Relaxed structures: BaIn2Te4

Films of BaIn2Te4 with (101) faces were cut to different thicknesses. Each has the bulk's composition, and bare surfaces. Indices refer to the conventional cell of the ordered crystal (P4/nbm). The in-plane lattice was held at the bulk's, and all atoms relaxed.

BaIn2Te4 (P4/nbm), relaxed in r2SCAN+D4:
{"group": "P4/nbm", "origin": 2, "cell": {"a": 8.61, "c": 7.159}, "sites": [["Ba", "2a", 0.25, 0.25, 0], ["In", "2c", 0.25, 0.75, 0], ["In", "2d", 0.25, 0.75, 0.5], ["Te", "8m", 0.0713, 0.5713, 0.2494]]}

The (101) surface of BaIn2Te4 (P4/nbm), 5.4 Å film, relaxed in HSE06:
14
Lattice="8.6633 0 0 0 11.248 0 0 0 16.4437" pbc="T T F"
Te 5.899 0.112 6.299
Te 1.516 5.52 6.314
Te 5.774 6.76 6.999
Te 1.692 0.962 7.236
Ba 4.527 3.156 7.278
In 5.188 9.375 8.127
In 1.016 3.469 8.155
In 7.807 0.583 8.316
In 3.316 6.489 8.288
Ba 8.468 6.802 9.166
Te 2.64 8.996 9.208
Te 7.221 3.198 9.445
Te 2.815 4.438 10.13
Te 7.096 9.846 10.145

The (101) surface of BaIn2Te4 (P4/nbm), 5.4 Å film, relaxed in PBEsol:
14
Lattice="8.4754 0 0 0 11.0321 0 0 0 16.4437" pbc="T T F"
Te 5.791 0.137 6.272
Te 1.454 5.414 6.301
Te 5.698 6.599 6.968
Ba 4.422 3.144 7.246
Te 1.75 0.867 7.337
In 5.078 9.192 8.098
In 0.995 3.385 8.167
In 7.636 0.575 8.345
In 3.243 6.381 8.277
Te 2.487 8.9 9.107
Ba 8.291 6.622 9.198
Te 7.015 3.168 9.475
Te 2.783 4.353 10.143
Te 6.922 9.63 10.172

The (101) surface of BaIn2Te4 (P4/nbm), 5.4 Å film, relaxed in r2SCAN:
14
Lattice="8.6819 0 0 0 11.2729 0 0 0 16.4437" pbc="T T F"
Te 5.918 0.11 6.288
Te 1.513 5.533 6.303
Te 5.789 6.77 6.998
Te 1.703 0.964 7.246
Ba 4.54 3.17 7.259
In 5.2 9.395 8.125
In 1.021 3.479 8.16
In 7.823 0.585 8.319
In 3.32 6.501 8.284
Ba 8.483 6.81 9.185
Te 2.638 9.016 9.198
Te 7.234 3.21 9.446
Te 2.828 4.447 10.14
Te 7.105 9.87 10.155

The (101) surface of BaIn2Te4 (P4/nbm), 5.4 Å film, relaxed in r2SCAN+D4:
14
Lattice="8.6094 0 0 0 11.1963 0 0 0 16.4437" pbc="T T F"
Te 5.88 0.102 6.272
Te 1.478 5.516 6.31
Te 5.753 6.727 6.99
Te 1.707 0.946 7.223
Ba 4.516 3.166 7.22
In 5.147 9.34 8.127
In 1.013 3.45 8.154
In 7.767 0.572 8.317
In 3.292 6.462 8.29
Ba 8.398 6.746 9.224
Te 2.598 8.966 9.221
Te 7.161 3.185 9.454
Te 2.827 4.396 10.134
Te 7.034 9.81 10.172

The (101) surface of BaIn2Te4 (P4/nbm), 8.1 Å film, relaxed in HSE06:
21
Lattice="8.6633 0 0 0 11.248 0 0 0 19.1565" pbc="T T F"
Te 5.595 0.21 5.831
Te 1.579 5.574 6.368
Ba 4.14 3.133 7.065
In 0.283 3.41 7.116
Te 1.328 0.89 7.181
In 4.89 9.303 7.155
Te 5.871 6.663 7.253
Te 7.027 3.377 9.143
Te 2.83 8.999 9.055
In 8.539 1.015 9.578
Ba 0.073 6.639 9.578
In 4.28 6.639 9.578
Te 7.027 9.901 10.014
Te 2.83 4.278 10.102
Te 5.871 6.615 11.904
Te 1.328 1.139 11.975
In 4.89 3.974 12.001
In 0.283 9.868 12.041
Ba 4.14 10.144 12.091
Te 1.579 7.704 12.788
Te 5.595 1.819 13.325

The (101) surface of BaIn2Te4 (P4/nbm), 8.1 Å film, relaxed in PBEsol:
21
Lattice="8.4754 0 0 0 11.0321 0 0 0 19.1565" pbc="T T F"
Te 5.633 0.29 5.995
Te 1.556 5.566 6.457
Ba 4.06 3.144 7.112
Te 1.351 0.861 7.202
In 0.261 3.375 7.156
Te 5.72 6.48 7.286
In 4.828 9.159 7.253
Te 2.662 8.899 9.038
Te 6.824 3.356 9.219
In 8.341 0.995 9.578
Ba 0.042 6.511 9.578
In 4.068 6.511 9.578
Te 6.824 9.667 9.937
Te 2.662 4.123 10.119
In 4.828 3.863 11.904
Te 5.72 6.542 11.87
Te 1.351 1.129 11.955
In 0.261 9.648 12
Ba 4.06 9.878 12.045
Te 1.556 7.456 12.7
Te 5.633 1.7 13.161

The (101) surface of BaIn2Te4 (P4/nbm), 8.1 Å film, relaxed in r2SCAN:
21
Lattice="8.6819 0 0 0 11.2729 0 0 0 19.1565" pbc="T T F"
Te 5.657 0.224 5.894
Te 1.558 5.595 6.353
Ba 4.155 3.166 7.062
In 0.271 3.421 7.111
Te 1.35 0.905 7.177
Te 5.87 6.671 7.246
In 4.91 9.33 7.183
Te 2.813 9.022 9.049
Te 7.043 3.382 9.167
In 8.567 1.017 9.578
Ba 0.059 6.653 9.578
In 4.267 6.653 9.578
Te 7.043 9.925 9.989
Te 2.813 4.285 10.107
Te 5.87 6.636 11.91
Te 1.35 1.129 11.979
In 4.91 3.976 11.974
In 0.271 9.886 12.046
Ba 4.155 10.14 12.094
Te 1.558 7.712 12.804
Te 5.657 1.81 13.263

The (101) surface of BaIn2Te4 (P4/nbm), 8.1 Å film, relaxed in r2SCAN+D4:
21
Lattice="8.6094 0 0 0 11.1963 0 0 0 19.1565" pbc="T T F"
Te 5.651 0.239 5.906
Te 1.531 5.585 6.355
Ba 4.128 3.166 7.049
In 0.257 3.403 7.11
Te 1.35 0.893 7.175
Te 5.818 6.621 7.247
In 4.874 9.284 7.199
Te 2.771 8.981 9.055
Te 6.973 3.361 9.183
In 8.508 1.01 9.578
Ba 0.051 6.608 9.578
In 4.215 6.608 9.578
Te 6.973 9.855 9.974
Te 2.771 4.236 10.102
Te 5.818 6.595 11.909
Te 1.35 1.127 11.981
In 4.874 3.932 11.958
In 0.257 9.813 12.046
Ba 4.128 10.05 12.107
Te 1.531 7.631 12.802
Te 5.651 1.781 13.25

The (101) surface of BaIn2Te4 (P4/nbm), 10.9 Å film, relaxed in HSE06:
28
Lattice="8.6633 0 0 0 11.248 0 0 0 21.8693" pbc="T T F"
Te 5.674 0.213 5.888
Te 1.701 5.553 6.3
Te 1.412 0.884 7.043
In 0.365 3.405 7.049
Ba 4.231 3.11 7.102
Te 5.884 6.718 7.188
In 4.974 9.399 7.359
Te 7.148 3.383 9.088
Te 2.9 9.02 9.241
In 8.582 0.934 9.406
Ba 0.102 6.697 9.355
In 4.329 6.62 9.505
Te 7.064 9.907 9.999
Te 2.848 4.327 10.104
Te 1.484 1.022 11.765
Te 5.931 6.689 11.87
In 0.002 9.977 12.364
In 4.413 4.415 12.464
Ba 4.229 9.899 12.515
Te 1.432 7.576 12.628
Te 5.847 1.965 12.781
In 8.021 7.197 14.51
Te 7.111 9.879 14.681
In 3.966 1.943 14.82
Ba 0.1 2.239 14.767
Te 2.92 4.465 14.826
Te 2.63 11.043 15.569
Te 7.321 5.135 15.981

The (101) surface of BaIn2Te4 (P4/nbm), 10.9 Å film, relaxed in PBEsol:
28
Lattice="8.4754 0 0 0 11.0321 0 0 0 21.8693" pbc="T T F"
Te 5.708 0.292 6.032
Te 1.695 5.556 6.419
Te 1.454 0.871 7.08
Ba 4.177 3.135 7.143
In 0.363 3.384 7.141
Te 5.776 6.555 7.219
In 4.942 9.265 7.478
Te 6.956 3.37 9.196
Te 2.763 8.923 9.25
In 8.394 0.922 9.413
Ba 0.095 6.568 9.417
In 4.15 6.49 9.489
Te 6.893 9.68 10.028
Te 2.715 4.176 10.121
Te 1.522 1.07 11.748
Te 5.82 6.598 11.842
In 0.087 9.788 12.381
In 4.319 4.323 12.456
Ba 4.142 9.71 12.452
Te 1.474 7.355 12.619
Te 5.757 1.876 12.673
In 7.771 7.013 14.391
In 3.874 1.862 14.729
Ba 0.061 2.111 14.726
Te 6.938 9.722 14.651
Te 2.784 4.374 14.789
Te 2.543 10.722 15.45
Te 7.005 4.953 15.837

The (101) surface of BaIn2Te4 (P4/nbm), 10.9 Å film, relaxed in r2SCAN:
28
Lattice="8.6819 0 0 0 11.2729 0 0 0 21.8693" pbc="T T F"
Te 5.733 0.226 5.923
Te 1.685 5.57 6.28
Te 1.446 0.891 7.044
In 0.367 3.41 7.046
Ba 4.259 3.145 7.087
Te 5.897 6.73 7.178
In 5.012 9.431 7.384
Te 7.171 3.39 9.105
Te 2.897 9.045 9.229
In 8.612 0.936 9.401
Ba 0.102 6.706 9.357
In 4.332 6.636 9.501
Te 7.082 9.931 9.989
Te 2.847 4.333 10.099
Te 1.494 1.027 11.77
Te 5.941 6.702 11.88
In 0.009 9.997 12.368
In 4.411 4.425 12.468
Ba 4.239 9.927 12.512
Te 1.443 7.588 12.64
Te 5.852 1.97 12.764
In 8.011 7.202 14.485
Te 7.126 9.903 14.691
In 3.974 1.95 14.823
Ba 0.082 2.215 14.782
Te 2.894 4.469 14.825
Te 2.656 11.063 15.589
Te 7.29 5.134 15.946

The (101) surface of BaIn2Te4 (P4/nbm), 10.9 Å film, relaxed in r2SCAN+D4:
28
Lattice="8.6094 0 0 0 11.1963 0 0 0 21.8693" pbc="T T F"
Te 5.724 0.246 5.936
Te 1.651 5.562 6.286
Te 1.445 0.884 7.057
Ba 4.229 3.151 7.079
In 0.348 3.396 7.063
Te 5.846 6.685 7.178
In 4.976 9.387 7.398
Te 7.096 3.375 9.138
Te 2.856 9.008 9.231
In 8.546 0.935 9.413
Ba 0.093 6.665 9.367
In 4.278 6.594 9.497
Te 7.016 9.862 10
Te 2.802 4.288 10.095
Te 1.503 1.035 11.774
Te 5.898 6.658 11.87
In 0.027 9.926 12.373
In 4.368 4.389 12.456
Ba 4.212 9.855 12.502
Te 1.449 7.512 12.638
Te 5.818 1.949 12.731
In 7.938 7.133 14.471
Te 7.068 9.835 14.692
In 3.957 1.928 14.807
Ba 0.076 2.173 14.791
Te 2.86 4.44 14.812
Te 2.654 10.959 15.583
Te 7.19 5.078 15.933

The (101) surface of BaIn2Te4 (P4/nbm), 13.6 Å film, relaxed in r2SCAN+D4:
35
Lattice="8.6094 0 0 0 11.1963 0 0 0 24.582" pbc="T T F"
Te 5.667 0.24 5.886
Te 1.558 5.553 6.235
Ba 4.183 3.173 7.005
Te 1.431 0.884 7.123
In 0.298 3.382 7.056
Te 5.796 6.674 7.133
In 4.878 9.352 7.28
Te 7.035 3.37 9.123
Te 2.777 8.989 9.136
Ba 0.02 6.643 9.376
In 8.554 0.99 9.493
In 4.244 6.598 9.476
Te 7.001 9.881 9.919
Te 2.735 4.282 9.992
Te 5.838 6.662 11.811
Te 1.44 1.055 11.903
In 4.363 4.314 12.291
Ba 4.219 9.912 12.291
In 8.56 9.912 12.291
Te 1.44 7.573 12.679
Te 5.838 1.966 12.771
Te 2.735 4.346 14.59
Te 7.001 9.944 14.663
In 4.244 2.03 15.106
In 8.554 7.638 15.089
Ba 0.02 1.985 15.206
Te 2.777 10.835 15.446
Te 7.035 5.258 15.459
In 4.878 10.472 17.302
Te 5.796 1.954 17.449
In 0.298 5.246 17.526
Te 1.431 7.744 17.459
Ba 4.183 5.454 17.577
Te 1.558 3.075 18.347
Te 5.667 8.388 18.696
